Relaxed surfaces of SnP2O7 (P63/m)

Miller indices refer to the conventional cell with roughly a = 5.0 Å, c = 12.7 Å. A slab's termination, or an adsorbate's site, needn't be the most stable one. Unless it was free, the lattice is the bulk crystal's, which may come from another functional.

A (10-10) slab (42 O, 12 P and 6 Sn atoms), relaxed in r2SCAN+rVV10 with the first 20 atoms held:
60
Lattice="4.9625 0 0 0 12.7009 0 0 0 25.9378" pbc="T T F"
O 4.371 1.197 11.438
O 4.371 5.153 11.438
P 2.481 7.963 11.536
O 2.481 9.526 11.536
P 2.481 11.088 11.536
O 1.03 7.547 11.691
O 1.03 11.504 11.691
O 3.341 7.547 12.716
O 3.341 11.504 12.716
Sn 0 0 12.969
Sn 0 6.35 12.969
O 1.622 1.197 13.222
O 1.622 5.153 13.222
O 3.932 1.197 14.247
O 3.932 5.153 14.247
P 2.481 1.613 14.401
O 2.481 3.175 14.401
P 2.481 4.738 14.401
O 0.592 7.547 14.5
O 0.592 11.504 14.5
O 1.045 7.007 6.954
O 0.324 9.526 6.98
O 1.045 12.045 6.954
O 3.624 7.758 7.551
O 3.624 11.293 7.551
P 0.15 8.064 7.653
P 0.15 10.988 7.653
Sn 2.265 6.661 8.656
Sn 2.265 12.39 8.656
O 3.679 1.166 8.934
O 3.679 5.185 8.934
O 0.758 8.106 9.052
O 0.758 10.946 9.052
O 1.135 1.139 9.572
O 1.135 5.212 9.572
P 4.7 1.584 9.992
O 4.72 3.175 9.959
P 4.7 4.766 9.992
O 3.121 7.512 10.246
O 3.121 11.539 10.246
O 1.841 1.162 15.692
O 1.841 5.189 15.692
P 0.263 7.935 15.946
P 0.263 11.117 15.946
O 0.243 9.526 15.979
O 3.827 7.489 16.365
O 3.827 11.562 16.365
O 4.204 1.755 16.886
O 4.204 4.595 16.886
O 1.283 7.516 17.004
O 1.283 11.535 17.004
Sn 2.697 0.311 17.282
Sn 2.697 6.039 17.282
P 4.812 1.713 18.285
P 4.812 4.637 18.285
O 1.338 1.408 18.387
O 1.338 4.943 18.387
O 3.917 0.656 18.984
O 4.638 3.175 18.958
O 3.917 5.694 18.984

A (10-11) slab (84 O, 24 P and 12 Sn atoms), relaxed in r2SCAN+rVV10 with the first 42 atoms held:
120
Lattice="9.9249 0 0 2.4812 13.4083 0 0 0 26.4927" pbc="T T F"
Sn 4.962 12.031 11.211
Sn 9.925 12.031 11.211
O 1.89 3.995 11.412
O 6.852 3.995 11.412
O 6.584 13.083 11.835
O 11.547 13.083 11.835
O 5.554 10.406 12.278
O 10.516 10.406 12.278
O 3.512 6.181 12.419
O 8.474 6.181 12.419
P 4.962 6.625 12.406
P 9.925 6.625 12.406
O 3.932 12.755 12.805
O 8.895 12.755 12.805
O 4.962 8.105 12.907
O 9.925 8.105 12.907
O 4.103 3.423 13.103
O 9.066 3.423 13.103
P 2.481 13.099 13.085
P 7.444 13.099 13.085
Sn 2.481 4.638 13.246
Sn 7.444 4.638 13.246
O 5.822 5.853 13.39
O 10.784 5.853 13.39
P 4.962 9.585 13.408
P 9.925 9.585 13.408
O 4.962 1.171 13.586
O 9.925 1.171 13.586
O 3.512 9.929 13.688
O 8.474 9.929 13.688
P 4.962 2.651 14.086
P 9.925 2.651 14.086
O 1.451 3.094 14.073
O 6.413 3.094 14.073
O 6.852 12.278 14.215
O 11.815 12.278 14.215
O 5.822 9.601 14.658
O 10.784 9.601 14.658
O 3.073 5.281 15.081
O 8.035 5.281 15.081
Sn 2.481 10.653 15.282
Sn 7.444 10.653 15.282
O 2.011 1.076 7.692
O 3.435 7.205 7.788
O 8.398 7.271 7.82
O 8.318 0.837 7.993
O 2.925 11.987 8.214
O 8 12.092 8.232
O 2.714 9.602 8.477
Sn 0.331 0.512 8.566
O 6.033 7.797 8.608
O 11.001 7.798 8.602
O 7.634 9.644 8.556
P 2.565 8.022 8.77
P 7.52 8.114 8.806
P 2.832 1.378 9.028
O 4.275 1.351 9.066
O 6.125 4.929 9.069
O 1.165 4.989 9.085
P 7.504 11.158 9.231
O 7.137 2.733 9.266
O 2.147 2.787 9.334
Sn 4.716 6.428 9.27
Sn 9.624 6.449 9.284
P 2.484 10.944 9.268
P 7.904 1.378 9.41
O 10.958 11.158 9.631
O 6.004 11.261 9.646
O 3.587 4.803 9.715
O 8.547 4.763 9.696
P 2.188 4.247 9.936
P 7.148 4.21 9.925
O 1.986 0.379 10
O 9.333 1.642 9.996
O 3.222 7.739 10.115
O 8.16 7.727 10.149
O 7.07 0.417 10.211
O 3.357 11.007 10.51
O 8.316 11.04 10.56
O 5.599 6.628 11.044
O 10.556 6.643 11.041
O 4.326 2.648 15.449
O 9.294 2.633 15.451
O 4.091 11.644 15.933
O 9.049 11.677 15.983
O 1.765 1.549 16.344
O 2.855 8.858 16.282
O 6.703 1.537 16.377
O 10.517 7.634 16.496
O 7.939 8.897 16.493
P 7.737 5.029 16.557
P 2.777 5.066 16.568
O 1.378 4.513 16.797
O 6.338 4.473 16.778
O 6.402 11.423 16.847
O 11.374 11.527 16.861
P 2.021 7.898 17.083
Sn 5.209 2.848 17.223
Sn 10.226 2.827 17.208
O 2.787 6.543 17.227
O 7.778 6.489 17.159
P 9.922 11.74 17.224
P 4.902 11.526 17.262
O 3.8 4.347 17.423
O 8.76 4.287 17.407
O 5.65 7.925 17.427
P 7.093 7.898 17.465
P 2.405 1.162 17.687
P 7.36 1.254 17.722
O 3.892 1.479 17.884
O 8.849 1.478 17.89
Sn 9.594 8.764 17.927
O 4.772 13.04 17.937
O 9.692 13.082 18.016
O 4.406 10.592 18.261
O 9.481 10.697 18.278
O 1.607 8.438 18.5
O 1.527 2.005 18.673
O 6.49 2.071 18.704
O 7.914 8.199 18.8

A (11-20) slab (70 O, 20 P and 10 Sn atoms), relaxed in r2SCAN+rVV10 with the first 32 atoms held:
100
Lattice="8.5952 0 0 0 12.7009 0 0 0 26.2657" pbc="T T F"
O 7.064 7.547 11.243
O 7.064 11.504 11.243
O 4.551 7.547 11.511
O 4.551 11.504 11.511
O 1.278 7.547 11.682
O 1.278 11.504 11.682
O 3.02 1.197 12.102
O 3.02 5.153 12.102
O 8.342 1.197 12.274
O 8.342 5.153 12.274
O 5.829 1.197 12.541
O 5.829 5.153 12.541
Sn 4.298 0 13.133
P 7.163 1.613 13.133
O 7.163 3.175 13.133
P 7.163 4.738 13.133
Sn 4.298 6.35 13.133
P 1.433 7.963 13.133
O 1.433 9.526 13.133
P 1.433 11.088 13.133
O 2.766 7.547 13.724
O 2.766 11.504 13.724
O 0.253 7.547 13.992
O 0.253 11.504 13.992
O 5.576 7.547 14.163
O 5.576 11.504 14.163
O 7.317 1.197 14.584
O 7.317 5.153 14.584
O 4.044 1.197 14.755
O 4.044 5.153 14.755
O 1.531 1.197 15.023
O 1.531 5.153 15.023
O 7.99 1.599 7.235
O 7.99 4.752 7.235
O 2.568 7.143 7.359
O 2.568 11.909 7.359
O 5.559 0.951 7.592
O 5.559 5.399 7.592
O 1.769 9.526 7.925
P 6.876 1.67 8.168
P 6.876 4.681 8.168
O 6.342 3.175 8.49
Sn 4.207 6.532 8.47
P 1.9 8.022 8.493
P 1.9 11.029 8.493
Sn 4.207 12.52 8.47
O 0.518 7.598 8.954
O 0.518 11.453 8.954
O 5.622 7.753 9.198
O 5.622 11.299 9.198
O 7.13 1.067 9.596
O 7.13 5.283 9.596
O 2.991 7.944 9.551
O 2.991 11.108 9.551
O 3.954 1.305 9.767
O 3.954 5.045 9.767
O 1.494 1.157 10.04
O 1.494 5.194 10.04
Sn 8.544 6.352 10.584
Sn 8.544 12.699 10.584
P 2.778 1.628 10.681
O 2.674 3.175 10.729
P 2.778 4.722 10.681
P 5.74 8.004 10.701
P 5.74 11.047 10.701
O 5.761 9.526 10.92
O 2.834 3.175 15.346
O 5.921 9.526 15.537
P 2.856 1.654 15.565
P 2.856 4.697 15.565
P 5.817 7.979 15.584
P 5.817 11.073 15.584
Sn 0.051 0.002 15.682
Sn 0.051 6.349 15.682
O 7.101 7.507 16.226
O 7.101 11.544 16.226
O 4.641 7.655 16.499
O 4.641 11.396 16.499
O 5.604 1.593 16.715
O 5.604 4.757 16.715
O 1.466 7.418 16.669
O 1.466 11.634 16.669
O 2.973 1.402 17.067
O 2.973 4.948 17.067
O 8.077 1.248 17.312
O 8.077 5.103 17.312
Sn 4.388 0.181 17.796
P 6.696 1.672 17.773
P 6.696 4.679 17.773
Sn 4.388 6.169 17.796
O 2.253 9.526 17.776
P 1.719 8.02 18.097
P 1.719 11.031 18.097
O 6.826 3.175 18.341
O 3.036 7.301 18.673
O 3.036 11.75 18.673
O 6.027 0.792 18.906
O 6.027 5.558 18.906
O 0.605 7.949 19.031
O 0.605 11.102 19.031

A (0001) slab (28 O, 8 P and 4 Sn atoms), relaxed in r2SCAN+rVV10:
40
Lattice="4.9625 0 0 0 8.5952 0 0 0 26.9809" pbc="T T F"
O 4.918 5.843 7.063
P 4.954 5.769 8.513
O 3.065 2.78 8.998
O 3.386 0.225 9.12
O 1.046 1.206 9.138
P 2.509 1.42 9.108
O 0.784 4.539 9.104
O 3.541 5.745 9.213
O 0.708 7.017 9.209
Sn 2.413 4.486 10.208
Sn 0.047 8.39 10.406
O 4.366 1.49 11.339
O 1.42 3.023 11.337
O 4.015 3.984 11.391
O 1.688 8.358 11.616
O 1.885 5.833 11.651
O 3.964 7.3 11.73
P 4.933 2.85 11.76
P 2.495 7.146 12.092
O 4.93 2.832 13.334
O 2.448 7.13 13.647
P 0.013 2.848 14.889
P 2.452 7.148 15.221
O 4.366 1.536 15.33
O 1.482 3.002 15.25
O 4.169 4.061 15.365
O 1.885 5.788 15.642
O 3.901 7.32 15.644
O 1.534 8.282 15.59
Sn 2.528 4.093 16.575
Sn 4.895 0.188 16.773
O 1.06 1.447 17.767
O 3.19 2.719 17.772
O 3.527 5.504 17.843
O 3.266 0.242 17.877
O 0.904 4.523 17.861
P 0.028 5.718 17.873
O 0.583 7.078 17.983
P 2.473 1.471 18.468
O 2.436 1.545 19.918

A (10-10) slab (70 O, 20 P and 10 Sn atoms), relaxed in r2SCAN+rVV10 with the first 38 atoms held:
100
Lattice="4.9625 0 0 0 12.7009 0 0 0 34.5331" pbc="T T F"
O 1.622 1.197 13.222
O 1.622 5.153 13.222
O 3.932 1.197 14.247
O 3.932 5.153 14.247
P 2.481 1.613 14.401
O 2.481 3.175 14.401
P 2.481 4.738 14.401
O 0.592 7.547 14.5
O 0.592 11.504 14.5
O 1.89 1.197 15.735
O 1.89 5.153 15.735
P 0 7.963 15.834
O 0 9.526 15.834
P 0 11.088 15.834
O 3.512 7.547 15.989
O 3.512 11.504 15.989
O 0.859 7.547 17.013
O 0.859 11.504 17.013
Sn 2.481 0 17.267
Sn 2.481 6.35 17.267
O 4.103 1.197 17.52
O 4.103 5.153 17.52
O 1.451 1.197 18.544
O 1.451 5.153 18.544
P 0 1.613 18.699
O 0 3.175 18.699
P 0 4.738 18.699
O 3.073 7.547 18.798
O 3.073 11.504 18.798
O 4.371 1.197 20.033
O 4.371 5.153 20.033
P 2.481 7.963 20.132
O 2.481 9.526 20.132
P 2.481 11.088 20.132
O 1.03 7.547 20.286
O 1.03 11.504 20.286
O 3.341 7.547 21.311
O 3.341 11.504 21.311
O 1.102 7.017 7.027
O 0.425 9.526 7.038
O 1.102 12.034 7.027
O 3.679 7.824 7.632
O 3.679 11.228 7.632
P 0.216 8.077 7.718
P 0.216 10.974 7.718
Sn 2.344 6.712 8.733
Sn 2.344 12.339 8.733
O 3.796 1.082 8.87
O 3.796 5.268 8.87
O 0.814 8.114 9.126
O 0.814 10.937 9.126
O 1.244 1.162 9.56
O 1.244 5.188 9.56
O 4.758 3.175 9.796
P 4.785 1.588 9.919
P 4.785 4.762 9.919
O 3.148 7.558 10.379
O 3.148 11.493 10.379
O 4.414 1.244 11.355
O 4.414 5.107 11.355
P 2.486 7.968 11.679
O 2.458 9.526 11.748
P 2.486 11.083 11.679
O 1.041 7.522 11.757
O 1.041 11.529 11.757
O 3.328 7.515 12.854
O 3.328 11.536 12.854
Sn 4.954 0.035 12.963
Sn 4.954 6.316 12.963
Sn 0.009 6.385 21.57
Sn 0.009 12.666 21.57
O 1.634 1.165 21.679
O 1.634 5.186 21.679
O 3.921 1.172 22.776
O 2.505 3.175 22.785
O 3.921 5.179 22.776
P 2.477 1.618 22.854
P 2.477 4.733 22.854
O 0.549 7.594 23.178
O 0.549 11.457 23.178
O 1.815 1.208 24.155
O 1.815 5.142 24.155
P 0.178 7.938 24.614
P 0.178 11.113 24.614
O 0.204 9.526 24.737
O 3.719 7.513 24.973
O 3.719 11.539 24.973
O 4.149 1.764 25.407
O 4.149 4.587 25.407
O 1.166 7.433 25.663
O 1.166 11.618 25.663
Sn 2.618 0.362 25.8
Sn 2.618 5.989 25.8
P 4.747 1.726 26.815
P 4.747 4.624 26.815
O 1.284 1.473 26.901
O 1.284 4.877 26.901
O 3.861 0.667 27.507
O 4.537 3.175 27.495
O 3.861 5.683 27.507
